Relaxed point defects in Nb5Si3 (P63/mcm)

Each is one defect in a periodic cell, named by the atoms that it adds and removes. Nearby atoms may have rearranged, and its site needn't be the most stable one. Unless it was free, the lattice is the bulk crystal's, which may come from another functional.

Fe in place of one Nb atom (FeNb59Si36, net moment 1.7 μB), relaxed in r2SCAN:
96
Lattice="0 0 10.4991 11.3351 6.5444 0 -11.3351 6.5444 0" pbc="T T T"
Nb -3.777 2.182 0
Nb 3.777 2.182 0
Fe 0 4.363 0
Nb 7.557 4.363 0.027
Nb 0 8.724 0
Si 1.472 2.617 1.248
Si -2.248 3.961 1.248
Si 0.776 6.511 1.248
Nb -0.926 1.639 1.316
Si 5.254 3.973 1.339
Nb -4.701 4.899 1.293
Nb 2.822 4.923 1.316
Si -6.741 6.541 1.297
Nb -1.896 6.527 1.316
Nb -9.449 6.568 1.293
Si 8.37 6.552 1.339
Nb 2.814 8.166 1.293
Si -2.289 9.108 1.339
Si 5.257 9.111 1.297
Si 1.484 10.525 1.297
Nb 5.661 6.541 1.35
Nb -4.717 8.176 1.35
Nb -0.944 11.46 1.35
Nb -3.769 2.193 2.623
Nb 3.764 2.184 2.623
Nb -7.557 4.363 2.6
Nb 0 4.363 2.584
Nb 7.557 4.363 2.647
Nb 0.005 8.712 2.623
Nb 0.954 1.646 3.863
Si -5.263 3.974 3.914
Nb -2.83 4.895 3.863
Si -8.367 6.544 3.914
Nb -5.683 6.548 3.93
Nb 1.876 6.548 3.863
Si 6.761 6.55 3.944
Nb 4.733 8.192 3.93
Si -5.275 9.125 3.944
Si 2.295 9.115 3.914
Si -1.487 10.502 3.944
Nb 0.949 11.438 3.93
Si -1.472 2.569 3.958
Si 2.289 3.985 3.958
Nb 4.722 4.924 3.995
Si -0.818 6.534 3.958
Nb 9.461 6.538 3.995
Nb -2.847 8.171 3.995
Nb -3.774 2.184 5.25
Nb 3.774 2.184 5.25
Nb -7.557 4.363 5.226
Nb 0 4.363 5.25
Nb 0 8.721 5.25
Nb 7.557 4.363 5.273
Si 1.472 2.569 6.541
Si -2.289 3.985 6.541
Nb -4.722 4.924 6.504
Nb -9.461 6.538 6.504
Si 0.818 6.534 6.541
Nb 2.847 8.171 6.504
Nb -0.954 1.646 6.636
Si 5.263 3.974 6.585
Nb 2.83 4.895 6.636
Nb -1.876 6.548 6.636
Nb 5.683 6.548 6.57
Si 8.367 6.544 6.585
Si -6.761 6.55 6.555
Nb -4.733 8.192 6.57
Si -2.295 9.115 6.585
Si 5.275 9.125 6.555
Si 1.487 10.502 6.555
Nb -0.949 11.438 6.57
Nb -3.764 2.184 7.876
Nb 3.769 2.193 7.876
Nb -7.557 4.363 7.852
Nb 0 4.363 7.915
Nb 7.557 4.363 7.899
Nb -0.005 8.712 7.876
Nb -5.661 6.541 9.149
Nb 4.717 8.176 9.149
Nb 0.944 11.46 9.149
Nb 0.926 1.639 9.183
Si -5.254 3.973 9.16
Nb -2.822 4.923 9.183
Nb 4.701 4.899 9.206
Nb 1.896 6.527 9.183
Si 6.741 6.541 9.202
Si -8.37 6.552 9.16
Nb 9.449 6.568 9.206
Nb -2.814 8.166 9.206
Si -5.257 9.111 9.202
Si 2.289 9.108 9.16
Si -1.484 10.525 9.202
Si -1.472 2.617 9.251
Si 2.248 3.961 9.251
Si -0.776 6.511 9.251
Nb -7.557 4.363 10.472

Fe in place of one Si atom (FeNb60Si35, net moment 0.2 μB), relaxed in r2SCAN:
96
Lattice="0 0 10.4991 11.3351 6.5444 0 -11.3351 6.5444 0" pbc="T T T"
Nb 3.791 2.197 0.005
Nb -0.001 4.368 0.003
Nb -0.001 8.72 0.003
Nb 3.791 10.891 0.005
Nb -0.944 1.66 1.312
Si 1.497 2.579 1.312
Si -2.312 3.986 1.312
Si 5.274 3.974 1.312
Nb -4.757 4.923 1.312
Nb 2.846 4.923 1.312
Nb -9.491 6.544 1.312
Fe -6.862 6.544 1.312
Nb -1.852 6.544 1.312
Si 0.822 6.544 1.312
Nb 5.689 6.544 1.312
Si 8.374 6.544 1.312
Nb -4.757 8.165 1.312
Nb 2.846 8.165 1.312
Si -2.312 9.102 1.312
Si 5.274 9.115 1.312
Si 1.497 10.509 1.312
Nb -0.944 11.428 1.312
Nb -3.773 2.181 2.626
Nb 3.791 2.197 2.62
Nb -0.001 4.368 2.621
Nb -0.001 8.72 2.621
Nb -3.773 10.908 2.626
Nb 3.791 10.891 2.62
Si -1.486 2.579 3.94
Si -5.27 3.969 3.934
Si 2.291 3.971 3.928
Nb -2.849 4.914 3.926
Nb 4.724 4.914 3.896
Si -8.342 6.544 3.851
Si -0.809 6.544 3.937
Si 6.76 6.544 3.947
Nb 9.469 6.544 3.871
Nb -2.849 8.175 3.926
Nb 4.724 8.175 3.896
Si -5.27 9.12 3.934
Si 2.291 9.118 3.928
Si -1.486 10.51 3.94
Nb 0.945 1.636 3.987
Nb -5.64 6.544 3.969
Nb 1.892 6.544 4.021
Nb 0.945 11.453 3.987
Nb 3.78 2.181 5.247
Nb -7.555 4.363 5.247
Nb -0.005 4.363 5.247
Nb -0.005 8.726 5.247
Nb 7.556 4.368 5.252
Nb 7.556 8.72 5.252
Nb -0.933 1.643 6.562
Si 1.495 2.577 6.562
Si -2.296 3.967 6.562
Si 5.25 3.986 6.562
Nb -4.732 4.874 6.562
Nb 2.81 4.905 6.562
Nb -9.402 6.544 6.562
Si -6.729 6.544 6.562
Nb -1.917 6.544 6.562
Si 0.779 6.544 6.562
Nb 5.675 6.544 6.562
Si 8.381 6.544 6.562
Nb -4.732 8.214 6.562
Nb 2.81 8.184 6.562
Si -2.296 9.122 6.562
Si 5.25 9.103 6.562
Si 1.495 10.512 6.562
Nb -0.933 11.445 6.562
Nb 3.78 2.181 7.877
Nb -7.555 4.363 7.877
Nb -0.005 4.363 7.877
Nb 7.556 4.368 7.872
Nb -0.005 8.726 7.877
Nb 7.556 8.72 7.872
Nb 0.945 1.636 9.137
Nb 1.892 6.544 9.103
Nb 0.945 11.453 9.137
Si -1.486 2.579 9.183
Si -5.27 3.969 9.19
Si 2.291 3.971 9.195
Nb -2.849 4.914 9.198
Nb 4.724 4.914 9.228
Nb -5.64 6.544 9.155
Si -0.809 6.544 9.187
Si 6.76 6.544 9.176
Nb -2.849 8.175 9.198
Nb 4.724 8.175 9.228
Si -5.27 9.12 9.19
Si 2.291 9.118 9.195
Si -1.486 10.51 9.183
Si -8.342 6.544 9.273
Nb 9.469 6.544 9.253
Nb -3.773 2.181 10.498
Nb -3.773 10.908 10.498
